Relaxed crystal structures

Mg3O2Se (P63/mcm), relaxed in r2SCAN+rVV10:
{"group": "P6_3/mcm", "cell": {"a": 5.762, "c": 7.361}, "sites": [["Mg", "6g", 0.3477, 0, 0.25], ["O", "4c", "1/3", "2/3", 0.25], ["Se", "2b", 0, 0, 0]]}

Mg3O2Se (Cmc21), relaxed in r2SCAN+rVV10:
{"group": "Cmc2_1", "cell": {"a": 10.847, "b": 6.046, "c": 5.529}, "sites": [["Mg", "8b", 0.2042, 0.3703, 0.38], ["Mg", "4a", 0, 0.2445, 1.0024], ["O", "8b", 0.1789, 0.3365, 0.028], ["Se", "4a", 0, 0.1969, 0.5195]]}

MgO (P63mc), relaxed in r2SCAN+rVV10:
{"group": "P6_3mc", "cell": {"a": 3.288, "c": 5.003}, "sites": [["Mg", "2b", "1/3", "2/3", 0], ["O", "2b", "1/3", "2/3", 0.3968]]}

Mg3O2Se (P4/mmm), relaxed in r2SCAN+rVV10:
{"group": "P4/mmm", "cell": {"a": 4.089, "c": 62.818}, "sites": [["Mg", "1a", 0, 0, 0], ["Mg", "2e", 0, 0.5, 0.5], ["Mg", "2g", 0, 0, 0.0842], ["Mg", "2g", 0, 0, 0.1685], ["Mg", "2g", 0, 0, 0.253], ["Mg", "2g", 0, 0, 0.3311], ["Mg", "2g", 0, 0, 0.3982], ["Mg", "2g", 0, 0, 0.4661], ["Mg", "2h", 0.5, 0.5, 0.0421], ["Mg", "2h", 0.5, 0.5, 0.1262], ["Mg", "2h", 0.5, 0.5, 0.2102], ["Mg", "2h", 0.5, 0.5, 0.3299], ["Mg", "2h", 0.5, 0.5, 0.3982], ["Mg", "2h", 0.5, 0.5, 0.4661], ["Mg", "4i", 0, 0.5, 0.2942], ["Mg", "4i", 0, 0.5, 0.3642], ["Mg", "4i", 0, 0.5, 0.4321], ["O", "1b", 0, 0, 0.5], ["O", "1d", 0.5, 0.5, 0.5], ["O", "2g", 0, 0, 0.2886], ["O", "2g", 0, 0, 0.3643], ["O", "2g", 0, 0, 0.4321], ["O", "2h", 0.5, 0.5, 0.2985], ["O", "2h", 0.5, 0.5, 0.3643], ["O", "2h", 0.5, 0.5, 0.4321], ["O", "4i", 0, 0.5, 0.3301], ["O", "4i", 0, 0.5, 0.3982], ["O", "4i", 0, 0.5, 0.4661], ["Se", "1c", 0.5, 0.5, 0], ["Se", "2g", 0, 0, 0.0421], ["Se", "2g", 0, 0, 0.1263], ["Se", "2g", 0, 0, 0.2107], ["Se", "2h", 0.5, 0.5, 0.0842], ["Se", "2h", 0.5, 0.5, 0.1683], ["Se", "2h", 0.5, 0.5, 0.2517]]}

Mg3O2Se (Imm2), relaxed in r2SCAN+rVV10:
{"group": "Imm2", "cell": {"a": 83.932, "b": 4.186, "c": 6.041}, "sites": [["Mg", "2a", 0, 0, 0], ["Mg", "2a", 0, 0, 0.5], ["O", "2b", 0, 0.5, 0], ["O", "2b", 0, 0.5, 0.4999], ["O", "4c", 0.0177, 0, 0.2502], ["O", "4c", 0.0176, 0, 0.7497], ["Mg", "4c", 0.4824, 0, 0.2502], ["Mg", "4c", 0.4824, 0, 0.7498], ["Mg", "4c", 0.0353, 0, 0], ["Mg", "4c", 0.0353, 0, 0.5], ["O", "4c", 0.4646, 0, -0.0001], ["O", "4c", 0.4648, 0, 0.5], ["O", "4c", 0.053, 0, 0.2509], ["O", "4c", 0.053, 0, 0.749], ["Mg", "4c", 0.4471, 0, 0.2502], ["Mg", "4c", 0.4471, 0, 0.7498], ["Mg", "4c", 0.0706, 0, -0.0001], ["Mg", "4c", 0.0705, 0, 0.5], ["O", "4c", 0.4288, 0, -0.0003], ["O", "4c", 0.4301, 0, 0.5001], ["O", "4c", 0.0884, 0, 0.2559], ["O", "4c", 0.0883, 0, 0.7467], ["Mg", "4c", 0.4117, 0, 0.263], ["Mg", "4c", 0.4116, 0, 0.735], ["Mg", "4c", 0.1072, 0, 0.0086], ["O", "4c", 0.3963, 0, 0.4971], ["Mg", "4c", 0.1043, 0, 0.5057], ["Se", "4c", 0.3818, 0, -0.0241], ["Mg", "4c", 0.3597, 0, 0.2758], ["Se", "4c", 0.1383, 0, 0.0075], ["Mg", "4c", 0.163, 0, 0.2621], ["Se", "4c", 0.336, 0, 0.0072], ["Mg", "4c", 0.3115, 0, 0.2606], ["Se", "4c", 0.1879, 0, 0.0094], ["Mg", "4c", 0.2127, 0, 0.2599], ["Se", "4c", 0.2869, 0, 0.0083], ["Mg", "4c", 0.2622, 0, 0.2603], ["Se", "4c", 0.2375, 0, 0.0087]]}

Mg3O2Se (Cmcm), relaxed in r2SCAN+rVV10:
{"group": "Cmcm", "cell": {"a": 4.25, "b": 117.508, "c": 4.25}, "sites": [["Mg", "4c", 0, 0.0089, 0.25], ["Mg", "4c", 0, 0.4911, 0.25], ["O", "4c", 0, 0.9911, 0.25], ["O", "4c", 0, 0.5089, 0.25], ["O", "4c", 0, 0.0266, 0.25], ["O", "4c", 0, 0.4734, 0.25], ["Mg", "4c", 0, 0.9734, 0.25], ["Mg", "4c", 0, 0.5266, 0.25], ["Mg", "4c", 0, 0.0443, 0.25], ["Mg", "4c", 0, 0.4557, 0.25], ["O", "4c", 0, 0.9557, 0.25], ["O", "4c", 0, 0.5443, 0.25], ["O", "4c", 0, 0.062, 0.25], ["O", "4c", 0, 0.438, 0.25], ["Mg", "4c", 0, 0.938, 0.25], ["Mg", "4c", 0, 0.562, 0.25], ["Mg", "4c", 0, 0.0798, 0.25], ["Mg", "4c", 0, 0.4202, 0.25], ["O", "4c", 0, 0.9203, 0.25], ["O", "4c", 0, 0.5797, 0.25], ["O", "4c", 0, 0.0977, 0.25], ["O", "4c", 0, 0.4023, 0.25], ["Mg", "4c", 0, 0.9026, 0.25], ["Mg", "4c", 0, 0.5972, 0.25], ["Se", "4c", 0, 0.8764, 0.25], ["Mg", "4c", 0, 0.1357, 0.25], ["Mg", "4c", 0, 0.3643, 0.25], ["Se", "4c", 0, 0.6478, 0.25], ["Se", "4c", 0, 0.8307, 0.25], ["Mg", "4c", 0, 0.1814, 0.25], ["Mg", "4c", 0, 0.3186, 0.25], ["Se", "4c", 0, 0.6935, 0.25], ["Se", "4c", 0, 0.785, 0.25], ["Mg", "4c", 0, 0.2271, 0.25], ["Mg", "4c", 0, 0.2729, 0.25], ["Se", "4c", 0, 0.7392, 0.25]]}

Mg3O2Se (I4/mmm), relaxed in r2SCAN+rVV10:
{"group": "I4/mmm", "cell": {"a": 4.127, "c": 116.239}, "sites": [["Mg", "4c", 0, 0.5, 0], ["O", "2a", 0, 0, 0], ["O", "2b", 0, 0, 0.5], ["O", "8g", 0, 0.5, 0.0182], ["Mg", "4e", 0, 0, 0.0182], ["Mg", "4e", 0, 0, 0.4818], ["Mg", "8g", 0, 0.5, 0.0365], ["O", "4e", 0, 0, 0.0365], ["O", "4e", 0, 0, 0.4635], ["O", "8g", 0, 0.5, 0.0547], ["Mg", "4e", 0, 0, 0.0547], ["Mg", "4e", 0, 0, 0.4454], ["Mg", "8g", 0, 0.5, 0.0729], ["O", "4e", 0, 0, 0.0729], ["O", "4e", 0, 0, 0.4271], ["O", "8g", 0, 0.5, 0.0914], ["Mg", "4e", 0, 0, 0.0919], ["Mg", "4e", 0, 0, 0.4096], ["Mg", "8g", 0, 0.5, 0.1116], ["O", "4e", 0, 0, 0.1087], ["Se", "4e", 0, 0, 0.3765], ["Mg", "4e", 0, 0, 0.3509], ["Se", "4e", 0, 0, 0.1474], ["Mg", "4e", 0, 0, 0.1703], ["Se", "4e", 0, 0, 0.329], ["Mg", "4e", 0, 0, 0.3064], ["Se", "4e", 0, 0, 0.1933], ["Mg", "4e", 0, 0, 0.2159], ["Se", "4e", 0, 0, 0.2839], ["Mg", "4e", 0, 0, 0.2613], ["Se", "4e", 0, 0, 0.2386]]}

Mg5O3Se2 (P-42m), relaxed in r2SCAN+rVV10:
{"group": "P-42m", "cell": {"a": 5.843, "c": 19.406}, "sites": [["Mg", "1a", 0, 0, 0], ["Mg", "1d", 0.5, 0.5, 0], ["Se", "4n", 0.2487, 0.2487, 0.0778], ["Mg", "4m", 0, 0.5, 0.1559], ["Se", "4n", 0.2797, 0.2797, 0.7658], ["Mg", "2g", 0, 0, 0.273], ["O", "2g", 0, 0, 0.3754], ["O", "2h", 0.5, 0.5, 0.3949], ["O", "4m", 0, 0.5, 0.392], ["Mg", "4n", 0.2557, 0.2557, 0.3939], ["Mg", "4n", 0.2573, 0.2573, 0.6148], ["Mg", "1c", 0, 0, 0.5], ["Mg", "1b", 0.5, 0.5, 0.5], ["Mg", "2f", 0.5, 0, 0.5], ["O", "4n", 0.245, 0.245, 0.5004]]}

Mg3O2Se (P4/mmm), relaxed in r2SCAN+rVV10:
{"group": "P4/mmm", "cell": {"a": 4.088, "c": 64.158}, "sites": [["Mg", "1a", 0, 0, 0], ["Se", "1c", 0.5, 0.5, 0], ["Se", "2g", 0, 0, 0.0412], ["Mg", "2h", 0.5, 0.5, 0.0412], ["Mg", "2g", 0, 0, 0.0824], ["Se", "2h", 0.5, 0.5, 0.0825], ["Se", "2g", 0, 0, 0.1236], ["Mg", "2h", 0.5, 0.5, 0.1238], ["Mg", "2g", 0, 0, 0.1645], ["Se", "2h", 0.5, 0.5, 0.1651], ["Se", "2g", 0, 0, 0.2056], ["Mg", "2h", 0.5, 0.5, 0.207], ["Mg", "2g", 0, 0, 0.2454], ["Se", "2h", 0.5, 0.5, 0.2486], ["Mg", "2g", 0, 0, 0.3018], ["Mg", "2h", 0.5, 0.5, 0.2997], ["O", "4i", 0, 0.5, 0.3002], ["O", "2g", 0, 0, 0.334], ["O", "2h", 0.5, 0.5, 0.3338], ["Mg", "4i", 0, 0.5, 0.3338], ["Mg", "2g", 0, 0, 0.3672], ["Mg", "2h", 0.5, 0.5, 0.3671], ["O", "4i", 0, 0.5, 0.3671], ["O", "2g", 0, 0, 0.4003], ["O", "2h", 0.5, 0.5, 0.4003], ["Mg", "4i", 0, 0.5, 0.4003], ["Mg", "2g", 0, 0, 0.4336], ["Mg", "2h", 0.5, 0.5, 0.4335], ["O", "4i", 0, 0.5, 0.4336], ["O", "2g", 0, 0, 0.4668], ["O", "2h", 0.5, 0.5, 0.4668], ["Mg", "4i", 0, 0.5, 0.4668], ["Mg", "1b", 0, 0, 0.5], ["Mg", "1d", 0.5, 0.5, 0.5], ["O", "2e", 0, 0.5, 0.5]]}

Mg3O2Se (Cmcm), relaxed in r2SCAN+rVV10:
{"group": "Cmcm", "cell": {"a": 3.651, "b": 89.787, "c": 4.085}, "sites": [["Mg", "4c", 0, 0.0112, 0.25], ["Mg", "4c", 0, 0.0765, 0.25], ["Mg", "4c", 0, 0.1439, 0.25], ["Mg", "4c", 0, 0.2046, 0.25], ["Mg", "4c", 0, 0.2651, 0.25], ["Mg", "4c", 0, 0.3254, 0.25], ["Mg", "4c", 0, 0.4136, 0.25], ["Mg", "4c", 0, 0.4787, 0.25], ["Mg", "4c", 0, 0.5438, 0.25], ["Mg", "4c", 0, 0.6096, 0.25], ["Mg", "4c", 0, 0.8806, 0.25], ["Mg", "4c", 0, 0.9461, 0.25], ["O", "4c", 0, 0.0539, 0.25], ["O", "4c", 0, 0.1207, 0.25], ["O", "4c", 0, 0.3913, 0.25], ["O", "4c", 0, 0.4561, 0.25], ["O", "4c", 0, 0.5212, 0.25], ["O", "4c", 0, 0.5867, 0.25], ["O", "4c", 0, 0.9235, 0.25], ["O", "4c", 0, 0.9887, 0.25], ["Se", "4c", 0, 0.1743, 0.25], ["Se", "4c", 0, 0.2349, 0.25], ["Se", "4c", 0, 0.2953, 0.25], ["Se", "4c", 0, 0.3554, 0.25]]}
